Relaxed surfaces of B3O5H (P21)

Miller indices refer to the conventional cell with roughly a = 6.9 Å, b = 4.2 Å, c = 4.7 Å, beta = 111.8°. A slab's termination, or an adsorbate's site, needn't be the most stable one. Unless it was free, the lattice is the bulk crystal's, which may come from another functional.

A (001) slab (18 B, 6 H and 30 O atoms), relaxed in r2SCAN:
54
Lattice="4.2159 0 0 0 6.8551 0 0 0 25.5243" pbc="T T F"
H 3.689 0.52 5.869
O 3.332 1.404 6.004
B 2.322 1.414 6.901
O 3.516 5.555 7.18
O 1.679 0.23 7.31
O 1.822 2.578 7.382
B 2.233 5.865 7.458
O 1.446 4.842 8.056
B 2.108 3.474 8.387
B 4.16 5.083 8.374
O 3.576 3.683 8.639
O 3.856 1.425 9.289
H 1.98 0.806 9.506
O 3.928 5.871 9.499
B 4.21 2.755 9.623
O 1.468 3.075 9.71
B 0.031 0.259 10.011
O 1.541 0.336 10.24
O 3.618 3.195 10.919
B 2.136 3.211 11.16
O 3.592 0.389 11.459
B 2.126 0.71 11.559
O 1.745 4.416 11.721
H 4.06 3.024 11.785
O 1.797 2.038 11.914
O 1.482 6.628 12.521
B 2.092 5.246 12.765
B 4.2 6.813 12.759
O 3.589 5.431 13.003
O 3.905 3.165 13.61
H 1.952 2.179 13.739
O 3.853 0.788 13.803
B 0.018 4.493 13.965
O 1.484 4.814 14.066
B 0.029 1.992 14.364
O 1.51 2.009 14.605
O 3.649 4.867 15.284
B 2.139 4.944 15.513
O 3.576 2.128 15.814
B 2.102 2.448 15.901
H 4.087 4.397 16.018
O 1.82 6.188 16.025
O 1.748 3.779 16.235
O 1.468 1.52 16.885
B 0 1.729 17.137
B 2.052 0.12 17.151
O 3.554 0.361 17.469
O 3.93 2.625 18.142
B 0.125 6.193 18.066
O 3.787 4.973 18.215
O 1.408 6.504 18.345
B 0.214 3.789 18.624
O 1.224 3.799 19.52
H 1.581 4.683 19.656

A (100) slab (12 B, 4 H and 20 O atoms), relaxed in r2SCAN:
36
Lattice="4.2159 0 0 0 4.6841 0 0 0 25.4456" pbc="T T F"
O 1.885 1.097 6.493
H 2.093 2.028 6.624
B 2.034 0.333 7.612
O 1.425 3.737 7.55
B 0.143 3.606 7.919
O 3.564 0.116 8.034
O 3.769 2.459 8.241
B 4.179 1.248 8.793
O 1.434 1.039 8.904
O 3.541 1.086 10.178
B 2.041 0.8 10.258
O 1.689 4.218 10.69
O 1.432 1.872 11.146
B 4.184 1.665 11.401
O 3.573 3.018 11.488
B 2.086 3.227 11.579
H 4.013 3.779 11.939
O 3.857 0.829 12.493
O 1.749 3.462 12.953
H 1.905 0.512 13.507
B 4.194 1.065 13.867
O 1.465 1.274 13.958
B 2.076 2.626 14.044
O 3.54 2.419 14.299
O 3.797 0.073 14.756
B 4.149 3.492 15.187
O 1.433 3.205 15.267
O 3.542 3.252 16.542
B 2.071 3.044 16.653
O 1.661 1.833 17.204
O 1.456 4.175 17.411
B 2.251 0.686 17.527
B 4.142 3.959 17.834
O 3.533 0.555 17.895
H 4.201 2.263 18.821
O 3.993 3.194 18.953

A (101) slab (24 B, 8 H and 40 O atoms), relaxed in r2SCAN:
72
Lattice="4.2159 0 0 0 9.6287 0 0 0 25.1915" pbc="T T F"
O 1.465 7.972 6.598
O 3.879 6.4 6.897
B 0.201 7.634 6.851
O 3.585 8.718 7.258
H 4.117 9.519 7.468
O 1.377 2.762 7.666
B 2.103 8.666 7.695
O 1.679 0.402 7.789
O 3.718 4.217 7.799
B 0.077 3.011 7.919
H 1.984 4.748 8.023
B 0.012 5.546 7.956
O 1.48 5.569 8.23
B 1.993 1.636 8.344
O 3.534 1.905 8.467
O 1.908 7.896 8.927
B 2.134 6.549 9.205
O 3.571 6.135 9.274
B 4.199 1.428 9.833
O 1.445 1.722 9.78
O 3.834 0.115 10.041
O 1.472 6.168 10.527
H 1.943 8.844 10.549
B 4.194 6.418 10.632
O 3.585 2.412 10.746
O 1.704 3.829 10.892
B 2.096 2.488 10.95
O 3.83 7.639 11.142
B 4.213 8.97 11.171
B 2.068 5.069 11.402
O 1.483 9.092 11.389
O 3.565 5.326 11.512
H 4 2.745 11.594
O 1.788 1.757 12.151
O 3.556 0.038 12.437
B 2.099 0.385 12.379
B 4.207 4.952 12.813
O 1.448 5.299 12.754
O 3.896 3.58 13.041
H 1.892 2.592 13.597
O 1.458 0.011 13.68
B 4.176 0.268 13.79
O 3.591 5.873 13.802
B 2.105 5.995 14.02
O 1.722 7.326 14.05
B 4.204 2.849 14.241
O 3.812 1.507 14.299
O 1.477 2.925 14.446
H 4.051 6.122 14.643
B 2.086 8.547 14.559
O 3.58 8.798 14.664
O 1.726 5.221 15.15
O 3.553 3.615 15.411
B 2.091 3.909 15.358
O 1.463 8.83 15.917
B 0.026 8.416 15.987
O 4.016 7.069 16.264
O 1.426 3.432 16.724
B 4.101 3.701 16.848
O 3.588 9.396 16.962
H 4.092 0.589 17.168
B 2.12 9.42 17.236
B 2.185 2.326 17.273
O 1.61 1.119 17.393
O 3.787 4.935 17.403
O 3.485 2.575 17.526
B 4.211 6.3 17.497
H 2.009 5.446 17.724
O 1.477 6.247 17.934
B 2.309 7.332 18.341
O 1.771 8.566 18.294
O 3.573 6.994 18.594

A (110) slab (18 B, 6 H and 30 O atoms), relaxed in r2SCAN with the first 18 atoms held:
54
Lattice="4.6841 0 0 2.1458 7.637 0 0 0 23.0038" pbc="T T F"
O 4.232 0.347 10.105
O 1.882 0.858 10.133
O 2.41 4.655 10.119
B 2.952 7.432 10.167
B 5.741 3.927 10.424
O 4.744 4.881 10.579
B 3.235 0.862 10.923
B 3.485 5.04 11.112
O 3.463 2.195 11.4
O 3.228 6.523 11.359
O 1.274 3.184 11.711
H 5.187 2.581 11.847
O 5.164 7.605 12.11
B 2.621 2.921 12.273
O 3.209 4.298 12.413
B 3.816 7.19 12.571
H 3.789 0.078 12.718
O 0.828 0.64 12.899
O 4.31 2.73 6.563
O 1.957 3.097 6.612
O 2.212 7.128 6.716
B 0.86 2.408 6.924
O 4.552 7.136 6.908
B 5.747 6.653 7.204
B 3.198 3.196 7.301
B 3.326 7.407 7.508
O 1.078 1.264 7.883
O 3.439 4.526 7.878
O 5.881 5.543 8.117
H 5.039 4.991 8.184
O 3.063 2.27 8.589
B 2.612 5.256 8.72
O 3.185 6.627 8.909
B 1.726 1.885 9.058
H 3.818 2.45 9.189
O 0.861 2.973 9.397
O 2.424 2.313 13.615
B 2.938 5.091 13.672
O 1.634 5.535 13.703
O 3.976 6.187 13.686
B 1.066 1.633 13.883
O 4.786 2.577 14.092
B 3.506 2.697 14.628
B 5.356 6.06 14.558
O 3.239 4.176 14.874
O 5.705 7.426 14.978
H 0.801 0.01 15.225
O 1.366 0.803 15.287
B 2.786 0.762 15.455
O 3.261 1.967 15.833
O 5.045 5.391 15.779
B 3.982 4.635 16.02
H 2.895 3.648 17.274
O 3.606 4.296 17.262
